Relaxed crystal structures

Rh4PbAs3 (Imm2), relaxed in r2SCAN:
{"group": "Imm2", "cell": {"a": 3.598, "b": 12.091, "c": 6.193}, "sites": [["Rh", "4d", 0, 0.1259, 0], ["Rh", "4d", 0, 0.3497, 0.1149], ["Pb", "2a", 0, 0, 0.3991], ["As", "2b", 0, 0.5, 0.3703], ["As", "4d", 0, 0.2814, 0.7317]]}

Ta4PbAs3 (Pmm2), relaxed in r2SCAN:
{"group": "Pmm2", "cell": {"a": 3.492, "b": 3.479, "c": 12.319}, "sites": [["Ta", "1a", 0, 0, 0], ["Ta", "1b", 0, 0.5, 0.2291], ["Ta", "1d", 0.5, 0.5, 0.4644], ["Ta", "1c", 0.5, 0, 0.6929], ["As", "1c", 0.5, 0, 0.1512], ["As", "1a", 0, 0, 0.387], ["As", "1b", 0, 0.5, 0.6232], ["Pb", "1d", 0.5, 0.5, 0.8789]]}

Ta4SbAs3 (Pmm2), relaxed in r2SCAN:
{"group": "Pmm2", "cell": {"a": 3.496, "b": 3.5, "c": 11.959}, "sites": [["Ta", "1a", 0, 0, 0], ["Ta", "1b", 0, 0.5, 0.2394], ["Ta", "1d", 0.5, 0.5, 0.4807], ["Ta", "1c", 0.5, 0, 0.7197], ["As", "1c", 0.5, 0, 0.1604], ["As", "1a", 0, 0, 0.402], ["As", "1b", 0, 0.5, 0.6443], ["Sb", "1d", 0.5, 0.5, 0.9001]]}

Ta4GeAs3 (Pmm2), relaxed in r2SCAN:
{"group": "Pmm2", "cell": {"a": 3.425, "b": 3.481, "c": 11.691}, "sites": [["Ta", "1a", 0, 0, 0], ["Ta", "1b", 0, 0.5, 0.2532], ["Ta", "1d", 0.5, 0.5, 0.5017], ["Ta", "1c", 0.5, 0, 0.7509], ["As", "1c", 0.5, 0, 0.1673], ["As", "1a", 0, 0, 0.4192], ["As", "1b", 0, 0.5, 0.6702], ["Ge", "1d", 0.5, 0.5, 0.9181]]}

Nb4GeAs3 (C2), relaxed in r2SCAN:
{"group": "C2", "cell": {"a": 4.904, "b": 11.755, "c": 4.903, "beta": 90.89}, "sites": [["Ge", "2a", 0, 0, 0], ["As", "2b", 0, 0.5013, 0.5], ["As", "4c", 0.2518, 0.2507, 0.7516], ["Nb", "2a", 0, 0.5827, 0], ["Nb", "2b", 0, 0.0822, 0.5], ["Nb", "4c", 0.2513, 0.8338, 0.748]]}

Ir4BiAs3 (Imm2), relaxed in r2SCAN:
{"group": "Imm2", "cell": {"a": 3.717, "b": 12.085, "c": 6.187}, "sites": [["Ir", "4d", 0, 0.125, 0], ["Ir", "4d", 0, 0.3471, 0.1144], ["Bi", "2a", 0, 0, 0.4143], ["As", "2b", 0, 0.5, 0.3711], ["As", "4d", 0, 0.2845, 0.729]]}

Ta4GeAs3 (Pmmn), no spin, relaxed in r2SCAN:
{"group": "Pmmn", "origin": 1, "cell": {"a": 3.522, "b": 3.435, "c": 23.157}, "sites": [["Ge", "2b", 0, 0.5, 0.0006], ["Ta", "2a", 0, 0, 0.0896], ["As", "2b", 0.5, 0, 0.1707], ["Ta", "2b", 0, 0.5, 0.2126], ["As", "2a", 0, 0, 0.2971], ["Ta", "2a", 0.5, 0.5, 0.3382], ["As", "2b", 0, 0.5, 0.4208], ["Ta", "2b", 0.5, 0, 0.4603]]}

Mo4SbAs3 (Pm), relaxed in r2SCAN:
{"group": "Pm", "cell": {"a": 6.161, "b": 3.427, "c": 6.493, "beta": 90.58}, "sites": [["Mo", "1a", 0.005, 0, 0.185], ["Mo", "1a", 0.5167, 0, 0.3182], ["Mo", "1b", 0.9663, 0.5, 0.837], ["Mo", "1b", 0.5035, 0.5, 0.6935], ["Sb", "1a", 0.1827, 0, 0.581], ["As", "1a", 0.6777, 0, 0.9438], ["As", "1b", 0.8047, 0.5, 0.4323], ["As", "1b", 0.2992, 0.5, 0.0801]]}

Hf4MoAs3 (I4/mcm), relaxed in r2SCAN:
{"group": "I4/mcm", "cell": {"a": 10.299, "c": 5.317}, "sites": [["Hf", "16k", 0.077, 0.2195, 0], ["Mo", "4b", 0, 0.5, 0.25], ["As", "4a", 0, 0, 0.25], ["As", "8h", 0.1605, 0.6605, 0]]}

Ta4SbAs3 (C2), no spin, relaxed in r2SCAN:
{"group": "C2", "cell": {"a": 4.965, "b": 11.889, "c": 4.963, "beta": 90.57}, "sites": [["Sb", "2a", 0, 0, 0], ["As", "2b", 0, 0.5061, 0.5], ["As", "4c", 0.2556, 0.2544, 0.7546], ["Ta", "2a", 0, 0.5908, 0], ["Ta", "2b", 0, 0.0921, 0.5], ["Ta", "4c", 0.2623, 0.8317, 0.7383]]}

Ta4As3Te (P-6m2), relaxed in r2SCAN:
{"group": "P-6m2", "cell": {"a": 3.476, "c": 14.01}, "sites": [["Te", "1c", "1/3", "2/3", 0], ["Ta", "2g", 0, 0, 0.1389], ["As", "2h", "1/3", "2/3", 0.2579], ["Ta", "2g", 0, 0, 0.3785], ["As", "1d", "1/3", "2/3", 0.5]]}

Ta4GeAs3 (P-6m2), relaxed in r2SCAN:
{"group": "P-6m2", "cell": {"a": 3.385, "c": 14.007}, "sites": [["Ge", "1e", "2/3", "1/3", 0], ["Ta", "2g", 0, 0, 0.1271], ["As", "2h", "1/3", "2/3", 0.2516], ["Ta", "2g", 0, 0, 0.3758], ["As", "1d", "1/3", "2/3", 0.5]]}
